Relaxed structures from a DFT study of interstitial H in amorphous In-Ga-Zn oxide (In:Ga:Zn = 1:2:1)

They can include metastable forms and reference structures, such as a clean host or a free molecule. Learned potentials proposed many of the starting structures, and made any amorphous part.

A periodic cell (Ga36HIn18O99Zn18, charge +1), relaxed in r2SCAN:
172
Lattice="12.9293 0 0 0 12.9293 0 0 0 12.9293" pbc="T T T"
Zn 5.054 2.234 0.031
O 7.401 6.357 0.167
O 6.198 11.244 0.151
Zn 12.572 7.508 0.371
Ga 4.756 12.435 0.437
In 5.635 5.362 0.468
In 9.383 5.894 0.601
Ga 2.429 10.779 0.564
O 0.93 3.997 0.707
O 4.447 7.456 0.698
Ga 7.896 11.938 0.703
In 5.354 9.371 0.81
O 0.662 0.603 1.025
O 11.536 9.067 0.995
O 3.655 4.718 1.112
Ga 11.989 1.49 1.245
O 10.279 0.93 1.399
O 9.312 7.886 1.4
O 5.073 0.953 1.515
In 2.74 6.658 1.57
O 4.025 10.933 1.571
O 0.943 7.541 1.739
O 1.194 10.763 1.912
O 7.534 2.31 2.46
Ga 0.905 3.538 2.523
O 6.049 4.892 2.48
O 9.172 4.945 2.489
O 7.749 12.437 2.514
Ga 0.802 12.473 2.512
Zn 7.88 8.179 2.649
Ga 10.568 8.791 2.597
O 6.137 8.857 2.612
O 12.344 2.5 2.752
Zn 0.583 9.127 2.777
Zn 9.127 1.273 2.862
H 0.183 5.865 2.862
Ga 6.204 1.055 3.038
Ga 7.609 4.058 2.994
O 9.063 9.762 3.096
O 2.445 2.894 3.272
In 4.156 4.283 3.25
O 0.507 5.148 3.437
Zn 3.67 11.454 3.438
O 11.129 7.122 3.499
O 12.22 12.782 3.472
O 3.305 6.2 3.605
O 2.167 12.798 3.717
O 4.92 2.432 3.827
O 11.835 9.582 3.826
Ga 9.742 5.95 3.924
Ga 8.317 11.207 3.854
Ga 3.325 1.379 4.085
O 4.745 12.912 4.078
O 8.406 7.149 4.236
Ga 5.654 9.354 4.314
Ga 11.854 1.569 4.426
O 3.868 9.805 4.401
O 10.033 1.82 4.504
O 0.984 8.134 4.541
O 6.711 10.791 4.707
O 7.04 1.05 4.832
O 7.62 4.126 4.843
Ga 12.038 7.918 4.949
In 11.626 11.355 4.939
O 9.606 11.985 4.886
In 1.672 6.123 5.068
Zn 4.688 6.6 5.172
O 12.774 2.96 5.34
O 10.094 4.964 5.416
O 6.026 7.899 5.37
In 6.042 2.942 5.536
Zn 11.909 4.585 5.477
O 4.787 4.682 5.487
In 2.378 9.254 5.713
Zn 1.291 12.68 5.714
O 0.862 10.772 5.764
In 5.938 12.42 5.837
In 8.851 0.82 5.931
O 2.506 1.401 5.901
Ga 7.786 7.509 5.885
O 12.334 0.465 5.975
O 12.646 6.292 5.974
O 2.063 4.415 6.231
O 3.098 7.246 6.248
Ga 1.298 2.795 6.437
Ga 8.594 4.378 6.445
O 11.018 8.3 6.435
O 4.979 1.653 6.955
O 8.151 8.97 6.965
O 4.299 11.881 6.974
O 7.7 12.339 6.96
Zn 3.688 4.841 7.088
O 7.963 6.076 7.06
O 11.397 11.251 7.055
O 7.45 2.857 7.166
Ga 3.499 0.548 7.438
Ga 11.404 0.13 7.583
O 9.946 1.251 7.712
In 10.077 9.719 7.686
O 2.439 9.448 7.823
O 1.735 12.525 7.77
In 12.173 7.168 7.889
O 4.952 8.514 8.034
In 0.613 10.671 7.982
O 9.5 4.284 8.14
O 0.939 2.493 8.218
Ga 3.258 7.581 8.204
Ga 6.754 8.783 8.24
Zn 4.363 10.396 8.202
Ga 6.16 2.156 8.329
O 1.21 6.859 8.498
O 3.99 5.855 8.596
O 12.05 9.206 8.699
Ga 7.675 11.878 8.726
Ga 8.765 6.061 8.785
O 6.429 10.492 8.856
Ga 9.74 2.665 8.967
O 6.545 0.553 9.088
Ga 1.183 0.831 9.073
O 9.412 11.125 9.054
O 12.364 12.904 9.12
O 10.535 6.674 9.182
O 3.17 1.088 9.282
O 7.784 7.734 9.342
O 5.227 3.279 9.444
Zn 0.176 3.554 9.694
Zn 5.424 5.188 9.69
O 11.358 2.573 9.818
O 7.592 5.3 10.124
Zn 3.458 2.879 10.185
O 3.048 7.979 10.202
O 0.978 10.448 10.205
O 4.029 10.881 10.15
O 8.437 2.401 10.402
In 1.385 6.271 10.442
Ga 12.373 9.448 10.514
O 2.004 4.149 10.607
O 12.441 5.141 10.645
Ga 2.629 9.761 10.61
Zn 3.779 12.724 10.6
Ga 11.861 1.024 10.726
O 7.706 11.778 10.731
O 0.796 1.213 10.877
Zn 6.099 10.533 10.854
In 7.048 0.816 11.044
Ga 11.14 6.573 10.994
Ga 9.592 11.402 10.992
O 10.349 0.171 11.314
Ga 7.778 3.932 11.341
In 7.273 7.285 11.278
O 12.667 7.764 11.252
O 10.876 10.053 11.313
O 5.238 6.144 11.352
O 9.592 7.506 11.716
O 5.778 8.812 11.707
O 5.124 0.547 11.756
Ga 3.99 7.452 11.759
O 3.23 2.541 12.26
O 6.256 3.572 12.326
O 2.42 6.232 12.277
O 2.779 9.369 12.422
Zn 1.862 1.124 12.51
O 11.724 2.323 12.51
O 9.209 3.985 12.495
Zn 12.225 4.204 12.467
In 9.6 1.876 12.565
Ga 2.448 4.247 12.556
O 2.932 12.339 12.575
Ga 10.012 9.082 12.793
O 8.996 10.689 12.825
O 7.89 0.722 12.902
O 11.406 5.927 12.906

A periodic cell (Ga36HIn18O99Zn18, charge +1), relaxed in HSE06:
172
Lattice="12.9293 0 0 0 12.9293 0 0 0 12.9293" pbc="T T T"
Zn 5.05 2.23 0.022
O 7.407 6.328 0.15
O 6.21 11.248 0.165
Zn 12.569 7.509 0.369
Ga 4.773 12.437 0.44
In 5.637 5.354 0.461
In 9.379 5.889 0.608
Ga 2.442 10.784 0.563
O 0.932 4.002 0.713
O 4.428 7.475 0.692
Ga 7.91 11.942 0.696
In 5.364 9.371 0.807
O 0.655 0.594 1.027
O 11.525 9.059 1.003
O 3.654 4.736 1.104
Ga 11.997 1.501 1.239
O 10.291 0.954 1.391
O 9.306 7.876 1.398
O 5.087 0.951 1.515
In 2.746 6.659 1.573
O 4.037 10.928 1.565
O 0.954 7.537 1.729
O 1.212 10.766 1.913
O 7.524 2.31 2.48
Ga 0.912 3.542 2.527
O 6.036 4.878 2.467
O 9.151 4.957 2.495
O 7.787 12.428 2.506
Ga 0.8 12.469 2.512
Ga 10.561 8.776 2.6
O 6.136 8.859 2.604
Zn 7.88 8.169 2.661
Zn 9.115 1.253 2.845
O 12.368 2.485 2.757
Zn 0.573 9.122 2.765
H 0.205 5.868 2.857
Ga 7.597 4.058 3.001
Ga 6.183 1.082 3.054
O 9.064 9.744 3.102
O 2.454 2.899 3.266
In 4.155 4.287 3.25
O 0.523 5.152 3.431
Zn 3.671 11.46 3.431
O 11.117 7.12 3.515
O 12.228 12.767 3.484
O 3.293 6.192 3.599
O 2.165 12.802 3.713
O 4.91 2.439 3.841
O 11.833 9.575 3.828
Ga 8.319 11.194 3.842
Ga 9.731 5.946 3.933
Ga 3.316 1.383 4.093
O 4.74 12.923 4.082
O 8.406 7.148 4.253
Ga 5.651 9.354 4.305
Ga 11.852 1.564 4.426
O 3.87 9.817 4.415
O 10.03 1.779 4.495
O 0.98 8.128 4.545
O 6.707 10.794 4.688
O 7.03 1.051 4.848
O 7.599 4.125 4.847
In 11.622 11.347 4.933
O 9.602 11.953 4.891
Ga 12.037 7.916 4.953
In 1.663 6.122 5.07
Zn 4.682 6.602 5.167
O 12.752 2.96 5.356
O 10.073 4.942 5.41
O 6.027 7.899 5.352
In 6.029 2.947 5.548
Zn 11.89 4.588 5.517
O 4.777 4.684 5.479
In 2.376 9.242 5.705
Zn 1.285 12.672 5.716
O 0.867 10.757 5.778
In 5.941 12.411 5.824
In 8.854 0.785 5.914
O 2.497 1.403 5.901
Ga 7.778 7.513 5.893
O 12.338 0.465 5.97
O 12.642 6.294 5.985
O 2.045 4.416 6.229
O 3.089 7.242 6.244
Ga 1.286 2.795 6.434
O 11.032 8.309 6.445
Ga 8.57 4.383 6.451
O 4.955 1.688 6.973
O 8.159 8.963 6.978
O 11.392 11.258 7.038
O 4.324 11.904 6.985
O 7.688 12.34 6.957
Zn 3.672 4.847 7.078
O 7.966 6.084 7.066
O 7.408 2.902 7.18
Ga 3.5 0.557 7.437
Ga 11.405 0.133 7.568
O 9.939 1.25 7.692
In 10.086 9.734 7.673
O 2.453 9.439 7.806
O 1.736 12.519 7.767
In 12.166 7.181 7.897
O 4.97 8.526 8.018
In 0.635 10.657 7.974
O 9.487 4.277 8.138
O 0.945 2.493 8.216
Ga 3.285 7.593 8.202
Zn 4.378 10.405 8.205
Ga 6.143 2.171 8.34
Ga 6.768 8.788 8.253
O 1.185 6.865 8.518
O 4 5.869 8.578
O 12.054 9.222 8.691
Ga 7.678 11.882 8.723
Ga 8.762 6.054 8.792
O 6.443 10.493 8.868
Ga 9.732 2.66 8.958
O 9.408 11.115 9.049
O 6.577 0.576 9.089
Ga 1.182 0.828 9.062
O 12.361 12.917 9.101
O 10.537 6.662 9.183
O 3.164 1.076 9.283
O 7.767 7.716 9.351
O 5.212 3.282 9.462
Zn 0.167 3.553 9.693
Zn 5.417 5.191 9.696
O 11.353 2.567 9.805
O 7.601 5.295 10.136
O 4.032 10.878 10.15
Zn 3.444 2.868 10.192
O 3.062 7.983 10.201
O 0.986 10.434 10.183
O 8.445 2.405 10.409
In 1.372 6.263 10.441
Ga 12.375 9.451 10.504
O 1.997 4.153 10.616
Ga 2.636 9.76 10.607
Zn 3.794 12.72 10.605
Ga 11.862 1.02 10.705
O 12.438 5.146 10.653
O 7.722 11.787 10.726
O 0.793 1.194 10.868
Zn 6.128 10.528 10.862
In 7.066 0.814 11.043
Ga 11.135 6.581 10.996
Ga 9.604 11.404 10.986
O 12.658 7.769 11.248
O 10.363 0.171 11.309
In 7.275 7.279 11.285
O 10.889 10.062 11.314
Ga 7.784 3.932 11.354
O 5.237 6.152 11.361
O 9.592 7.521 11.714
O 5.824 8.819 11.73
O 5.146 0.544 11.755
Ga 3.967 7.433 11.764
O 3.221 2.543 12.265
O 6.257 3.575 12.331
O 2.412 6.233 12.265
O 2.765 9.382 12.414
Zn 1.853 1.113 12.506
O 11.731 2.331 12.508
O 9.208 3.974 12.511
Zn 12.223 4.215 12.473
In 9.618 1.876 12.556
Ga 2.443 4.249 12.557
O 2.95 12.344 12.583
Ga 10.014 9.085 12.79
O 9.005 10.691 12.816
O 7.916 0.72 12.888
O 11.387 5.934 12.903

A periodic cell (Ga36HIn18O99Zn18, charge -1), relaxed in r2SCAN:
172
Lattice="12.9293 0 0 0 12.9293 0 0 0 12.9293" pbc="T T T"
Zn 5.031 2.217 0.025
O 6.182 11.274 0.126
In 5.613 5.358 0.42
Zn 12.63 7.546 0.41
Ga 4.694 12.41 0.413
Ga 2.241 10.686 0.462
In 9.465 5.893 0.623
O 4.534 7.339 0.719
In 5.249 9.379 0.726
Ga 7.869 11.948 0.672
O 0.921 4.016 0.756
O 11.476 9.041 1.004
O 0.67 0.558 1.053
O 3.646 4.694 1.095
Ga 12.028 1.503 1.271
O 10.306 0.964 1.404
O 9.204 7.876 1.358
O 5.057 0.932 1.492
O 1.168 7.889 1.535
O 3.943 10.933 1.482
In 2.738 6.647 1.597
O 1.473 10.816 2.275
O 7.519 2.294 2.445
O 6.06 4.897 2.434
O 9.168 4.941 2.475
O 7.757 12.431 2.496
Ga 0.89 3.629 2.62
Zn 7.821 8.218 2.647
Ga 10.532 8.786 2.599
O 6.089 8.918 2.552
Ga 0.799 12.49 2.584
Zn 9.117 1.257 2.847
O 12.374 2.484 2.792
Zn 0.629 9.185 2.844
Ga 6.174 1.031 3.017
Ga 7.608 4.044 2.957
O 9.037 9.761 3.08
In 4.167 4.267 3.225
O 2.475 2.897 3.257
Zn 3.504 11.446 3.331
O 11.056 7.155 3.493
O 12.172 12.772 3.482
O 0.459 5.104 3.588
O 3.332 6.19 3.589
O 4.941 2.422 3.825
O 11.818 9.579 3.822
Ga 8.311 11.213 3.848
O 2.098 12.907 3.837
Ga 9.703 5.956 3.92
O 4.696 12.878 4.033
Ga 3.32 1.403 4.123
O 8.349 7.14 4.205
Ga 5.619 9.382 4.264
O 3.854 9.855 4.397
Ga 11.843 1.555 4.457
O 10.011 1.79 4.506
O 0.986 8.13 4.519
O 6.712 10.785 4.696
O 7.036 1.024 4.803
O 7.657 4.122 4.808
Ga 12.035 7.896 4.933
O 9.594 11.957 4.907
Zn 12.043 4.651 5.046
In 1.655 6.091 5.024
In 11.626 11.338 4.961
Zn 4.684 6.597 5.155
O 10.174 4.926 5.339
O 6.007 7.919 5.322
O 12.706 2.912 5.434
In 6.078 2.945 5.514
O 4.812 4.677 5.464
In 2.378 9.235 5.682
Zn 1.288 12.694 5.745
O 0.857 10.758 5.78
In 5.91 12.416 5.794
In 8.839 0.806 5.945
Ga 7.761 7.523 5.864
O 12.312 0.419 5.994
O 2.525 1.449 5.965
O 12.632 6.324 5.958
O 3.097 7.227 6.22
O 2.069 4.417 6.266
Ga 8.686 4.364 6.387
O 11.009 8.313 6.426
Ga 1.264 2.821 6.467
O 5.018 1.648 6.928
O 8.147 8.986 6.93
O 8.029 6.065 6.995
O 4.31 11.9 6.985
O 7.665 12.34 6.955
O 7.489 2.851 7.131
Zn 3.708 4.819 7.077
O 11.39 11.231 7.077
Ga 3.516 0.575 7.439
Ga 11.392 0.105 7.61
In 10.085 9.698 7.705
O 9.924 1.219 7.752
O 2.48 9.422 7.783
O 1.74 12.511 7.772
In 12.168 7.143 7.86
O 4.992 8.525 8.016
In 0.649 10.629 7.971
O 9.532 4.266 8.108
Ga 3.287 7.577 8.174
Ga 6.79 8.805 8.241
Zn 4.404 10.402 8.185
Ga 6.178 2.186 8.305
O 0.946 2.492 8.255
O 1.198 6.818 8.477
O 4.048 5.87 8.552
Ga 8.787 6.028 8.743
O 12.068 9.191 8.716
Ga 7.689 11.921 8.734
O 6.483 10.501 8.89
Ga 9.729 2.667 8.993
O 6.594 0.611 9.09
Ga 1.197 0.816 9.073
O 9.417 11.118 9.056
O 12.372 12.9 9.136
O 10.551 6.65 9.179
O 3.185 1.086 9.274
O 7.842 7.718 9.282
O 5.186 3.306 9.372
Zn 0.168 3.562 9.698
Zn 5.46 5.202 9.683
O 11.362 2.572 9.828
O 7.598 5.27 10.055
O 1.074 10.391 10.146
O 4.089 10.886 10.104
Zn 3.456 2.874 10.189
O 3.037 7.939 10.157
In 1.38 6.27 10.425
O 8.462 2.476 10.456
Ga 12.434 9.469 10.533
O 2.009 4.158 10.621
Ga 2.737 9.743 10.603
Zn 3.782 12.711 10.604
Ga 11.898 1.036 10.739
O 12.441 5.136 10.668
O 7.757 11.879 10.727
O 0.827 1.201 10.878
Zn 6.224 10.567 10.905
Ga 11.173 6.593 10.991
Ga 9.62 11.424 10.985
In 7.052 0.921 11.057
In 7.352 7.282 11.235
O 10.394 0.175 11.321
O 5.227 6.205 11.323
O 12.693 7.772 11.251
O 10.91 10.068 11.303
Ga 7.828 4.085 11.482
O 5.136 0.566 11.733
O 9.619 7.523 11.699
Ga 3.896 7.419 11.801
O 6.108 8.852 11.77
O 3.206 2.523 12.257
O 6.24 3.531 12.287
O 2.386 6.233 12.29
O 3.264 9.305 12.363
Zn 1.87 1.057 12.522
In 9.645 1.867 12.544
O 11.79 2.31 12.517
O 9.365 3.966 12.505
Zn 12.229 4.214 12.505
O 2.946 12.313 12.497
Ga 2.417 4.219 12.578
H 0.869 10.441 12.675
O 7.534 5.916 12.777
Ga 10.002 9.099 12.769
O 9.006 10.712 12.8
O 7.92 0.739 12.905
O 11.466 5.98 12.925

A periodic cell (Ga36HIn18O99Zn18, charge -1), relaxed in HSE06:
172
Lattice="12.9293 0 0 0 12.9293 0 0 0 12.9293" pbc="T T T"
Zn 5.028 2.218 0.014
O 6.196 11.281 0.133
In 5.614 5.371 0.42
Zn 12.622 7.55 0.405
Ga 4.714 12.414 0.415
Ga 2.269 10.691 0.458
In 9.453 5.888 0.63
O 4.524 7.344 0.719
In 5.264 9.376 0.721
Ga 7.886 11.955 0.665
O 0.923 4.026 0.769
O 11.47 9.041 1.006
O 0.662 0.546 1.053
O 3.644 4.71 1.088
Ga 12.034 1.507 1.263
O 10.314 0.983 1.395
O 9.211 7.868 1.359
O 5.071 0.933 1.49
O 1.161 7.856 1.544
O 3.96 10.927 1.474
In 2.745 6.648 1.593
O 1.482 10.812 2.264
O 6.045 4.883 2.426
O 7.508 2.295 2.466
O 9.146 4.954 2.482
O 6.091 8.915 2.545
O 7.792 12.424 2.487
Ga 0.888 3.63 2.631
Ga 10.532 8.776 2.599
Ga 0.799 12.48 2.58
Zn 7.826 8.21 2.651
Zn 9.107 1.24 2.831
O 12.393 2.463 2.794
Zn 0.633 9.178 2.836
Ga 6.153 1.059 3.032
Ga 7.594 4.046 2.965
O 9.041 9.746 3.082
In 4.162 4.268 3.222
O 2.479 2.902 3.255
Zn 3.508 11.444 3.327
O 11.045 7.157 3.51
O 12.181 12.752 3.489
O 0.447 5.09 3.609
O 3.312 6.178 3.58
O 4.928 2.429 3.84
O 11.82 9.575 3.826
Ga 8.314 11.201 3.832
O 2.099 12.903 3.83
Ga 9.693 5.957 3.928
O 4.693 12.889 4.034
Ga 3.308 1.405 4.128
O 8.347 7.142 4.22
Ga 5.617 9.38 4.254
O 3.856 9.858 4.409
Ga 11.841 1.544 4.453
O 10.009 1.751 4.498
O 0.984 8.127 4.526
O 6.708 10.787 4.675
O 7.024 1.027 4.818
O 7.638 4.12 4.812
Ga 12.033 7.897 4.939
O 9.59 11.932 4.904
In 1.639 6.089 5.024
In 11.62 11.331 4.955
Zn 12.031 4.647 5.075
Zn 4.674 6.6 5.141
O 10.153 4.913 5.334
O 6.005 7.918 5.307
O 12.691 2.901 5.443
In 6.065 2.953 5.526
O 4.802 4.68 5.452
In 2.378 9.222 5.678
Zn 1.284 12.681 5.745
O 0.863 10.741 5.798
In 5.914 12.406 5.777
In 8.842 0.772 5.925
Ga 7.751 7.526 5.871
O 12.316 0.413 5.985
O 2.514 1.447 5.963
O 12.624 6.33 5.966
O 3.09 7.22 6.218
O 2.051 4.417 6.261
Ga 8.663 4.371 6.392
O 11.017 8.319 6.437
Ga 1.254 2.819 6.465
O 8.154 8.978 6.944
O 7.655 12.339 6.949
O 4.992 1.692 6.951
O 8.029 6.073 7.002
O 4.335 11.926 6.991
O 7.448 2.897 7.144
Zn 3.691 4.834 7.059
O 11.376 11.239 7.055
Ga 3.517 0.587 7.438
Ga 11.392 0.107 7.592
O 9.919 1.219 7.728
In 10.095 9.713 7.691
O 2.494 9.411 7.768
O 1.742 12.504 7.772
In 12.154 7.147 7.865
O 5.012 8.544 8
In 0.675 10.614 7.97
O 9.516 4.261 8.108
Ga 3.329 7.592 8.171
Zn 4.421 10.419 8.19
Ga 6.164 2.203 8.318
O 0.95 2.493 8.253
Ga 6.805 8.812 8.256
O 4.067 5.883 8.529
O 1.156 6.807 8.497
O 12.075 9.208 8.704
Ga 7.694 11.924 8.728
Ga 8.781 6.023 8.751
O 6.497 10.503 8.909
Ga 9.723 2.662 8.982
O 9.414 11.11 9.049
O 6.625 0.632 9.086
Ga 1.194 0.816 9.063
O 12.367 12.915 9.115
O 10.548 6.639 9.183
O 3.179 1.079 9.274
O 7.821 7.7 9.294
O 5.183 3.307 9.408
Zn 0.157 3.565 9.694
Zn 5.453 5.209 9.694
O 11.355 2.567 9.815
O 7.606 5.268 10.073
O 3.039 7.937 10.145
O 1.078 10.373 10.136
O 4.078 10.887 10.094
Zn 3.444 2.866 10.199
In 1.366 6.264 10.426
O 8.468 2.475 10.459
Ga 12.433 9.465 10.52
O 2.003 4.162 10.633
Ga 2.743 9.736 10.595
Zn 3.798 12.709 10.606
Ga 11.899 1.034 10.718
O 12.436 5.137 10.679
O 7.78 11.889 10.718
O 0.822 1.18 10.869
Zn 6.277 10.563 10.924
Ga 11.166 6.596 10.995
Ga 9.638 11.428 10.978
In 7.071 0.914 11.052
In 7.362 7.279 11.247
O 12.682 7.774 11.248
O 10.407 0.177 11.317
O 5.228 6.228 11.329
O 10.92 10.075 11.3
Ga 7.823 4.075 11.487
O 5.158 0.57 11.729
O 9.618 7.538 11.695
Ga 3.875 7.412 11.803
O 6.171 8.866 11.805
O 3.195 2.523 12.266
O 6.235 3.552 12.303
O 2.378 6.238 12.279
O 3.285 9.299 12.348
Zn 1.861 1.044 12.518
In 9.659 1.871 12.538
O 11.793 2.32 12.517
O 9.342 3.956 12.525
Zn 12.232 4.226 12.516
O 2.968 12.319 12.505
Ga 2.411 4.219 12.583
H 0.9 10.432 12.664
O 7.531 5.933 12.791
Ga 10.005 9.103 12.766
O 9.017 10.718 12.791
O 7.942 0.741 12.891
O 11.441 5.982 12.922

A periodic cell (Ga36HIn18O99Zn18, charge +1), relaxed in r2SCAN:
172
Lattice="12.9293 0 0 0 12.9293 0 0 0 12.9293" pbc="T T T"
Zn 5.085 2.261 0.023
O 11.417 5.929 0.013
O 7.4 6.385 0.166
O 6.222 11.259 0.163
Ga 4.808 12.48 0.431
In 5.64 5.38 0.467
Zn 12.622 7.368 0.49
Ga 2.482 10.869 0.491
In 9.379 5.893 0.588
O 4.442 7.478 0.703
Ga 7.923 11.935 0.719
O 0.946 4.052 0.766
In 5.333 9.399 0.8
O 0.735 0.808 1.071
O 3.668 4.755 1.117
O 11.523 9.015 1.05
Ga 12.014 1.607 1.278
O 10.326 0.971 1.411
O 9.282 7.903 1.376
O 5.105 0.989 1.516
In 2.73 6.693 1.601
O 4.031 10.99 1.562
O 1.163 11.011 1.721
O 1.041 7.832 1.785
Zn 0.126 9.544 2.198
O 7.558 2.299 2.452
O 6.07 4.886 2.473
O 9.177 4.933 2.46
O 7.804 12.428 2.527
Ga 0.856 12.65 2.52
Ga 0.908 3.637 2.627
Zn 7.817 8.126 2.621
O 6.106 8.867 2.604
Ga 10.465 8.739 2.659
O 12.351 2.548 2.823
Zn 9.146 1.247 2.868
Ga 7.625 4.043 2.981
Ga 6.213 1.079 3.055
In 4.174 4.28 3.236
O 8.993 9.712 3.151
O 2.486 2.881 3.264
H 1.1 7.933 3.431
Zn 3.698 11.48 3.435
O 11.068 7.126 3.499
O 12.249 12.793 3.478
O 0.503 5.102 3.628
O 3.334 6.201 3.606
O 11.846 9.577 3.779
O 2.195 12.805 3.766
O 4.96 2.453 3.856
Ga 9.718 5.908 3.923
Ga 8.32 11.203 3.889
O 4.764 0.008 4.079
Ga 3.348 1.407 4.128
O 8.366 7.1 4.203
Ga 5.665 9.364 4.316
O 1.037 8.037 4.426
O 3.88 9.819 4.38
Ga 11.869 1.568 4.47
O 10.041 1.784 4.515
O 6.7 10.811 4.718
O 7.073 1.05 4.832
O 7.688 4.127 4.835
Ga 12.051 7.876 4.902
In 11.666 11.341 4.949
O 9.636 11.94 4.916
Zn 12.064 4.652 5.062
In 1.717 5.981 5.106
Zn 4.689 6.603 5.194
O 10.203 4.931 5.372
O 6.031 7.906 5.372
O 12.722 2.915 5.464
In 6.099 2.965 5.547
O 4.82 4.69 5.51
In 2.412 9.246 5.688
Zn 1.32 12.648 5.735
O 0.879 10.714 5.753
In 8.875 0.802 5.946
O 2.515 1.396 5.94
Ga 7.797 7.5 5.865
In 5.945 12.451 5.853
O 12.354 0.404 5.986
O 12.686 6.351 5.966
O 3.071 7.254 6.228
O 2.117 4.356 6.359
Ga 8.706 4.368 6.418
O 11.066 8.348 6.392
Ga 1.27 2.775 6.498
O 5.025 1.621 6.939
O 8.04 6.066 7.026
O 8.167 8.957 6.951
O 4.297 11.879 6.962
O 7.716 12.326 6.962
O 11.442 11.222 7.08
O 7.498 2.843 7.166
Zn 3.773 4.758 7.151
Ga 3.513 0.552 7.444
Ga 11.43 0.104 7.601
O 9.968 1.221 7.731
In 10.095 9.704 7.68
O 2.446 9.434 7.81
O 1.742 12.493 7.788
In 12.179 7.147 7.861
O 4.952 8.516 8.016
In 0.615 10.635 7.984
O 9.529 4.277 8.145
Ga 3.246 7.57 8.196
Ga 6.759 8.776 8.217
Zn 4.375 10.395 8.183
Ga 6.192 2.147 8.322
O 0.949 2.465 8.281
O 1.222 6.867 8.515
O 4.022 5.877 8.595
O 12.053 9.168 8.72
Ga 7.703 11.864 8.726
Ga 8.784 6.054 8.774
O 6.451 10.485 8.843
Ga 9.765 2.654 8.96
O 6.573 0.547 9.092
Ga 1.201 0.797 9.1
O 9.44 11.107 9.061
O 12.374 12.886 9.147
O 10.549 6.677 9.18
O 3.189 1.092 9.281
O 7.785 7.725 9.326
O 5.202 3.303 9.363
Zn 0.176 3.555 9.714
Zn 5.444 5.198 9.697
O 11.367 2.566 9.838
O 7.596 5.302 10.112
O 4.054 10.897 10.127
Zn 3.456 2.905 10.178
O 3.056 7.98 10.209
O 0.99 10.429 10.206
O 8.452 2.403 10.394
In 1.382 6.288 10.461
Ga 12.394 9.419 10.53
O 2.011 4.182 10.637
Ga 2.658 9.771 10.585
Zn 3.833 12.746 10.595
Ga 11.877 1.016 10.734
O 12.442 5.146 10.666
O 7.731 11.758 10.732
Zn 6.114 10.526 10.832
O 0.81 1.197 10.899
In 7.105 0.803 11.044
Ga 11.161 6.58 10.997
Ga 9.622 11.394 10.998
O 10.366 0.168 11.329
Ga 7.796 3.934 11.326
In 7.263 7.288 11.264
O 12.683 7.756 11.314
O 10.909 10.045 11.349
O 5.227 6.154 11.359
O 5.18 0.584 11.748
O 9.611 7.495 11.717
O 5.793 8.825 11.706
Ga 3.981 7.464 11.774
O 3.268 2.589 12.251
O 6.27 3.602 12.306
O 2.382 6.276 12.326
O 2.843 9.426 12.405
Zn 1.898 1.19 12.511
O 11.738 2.364 12.516
O 9.222 3.998 12.481
Zn 12.267 4.225 12.497
O 2.993 12.419 12.529
In 9.629 1.887 12.578
Ga 2.45 4.274 12.59
Ga 10.007 9.068 12.792
O 9.025 10.685 12.841
O 7.93 0.714 12.91
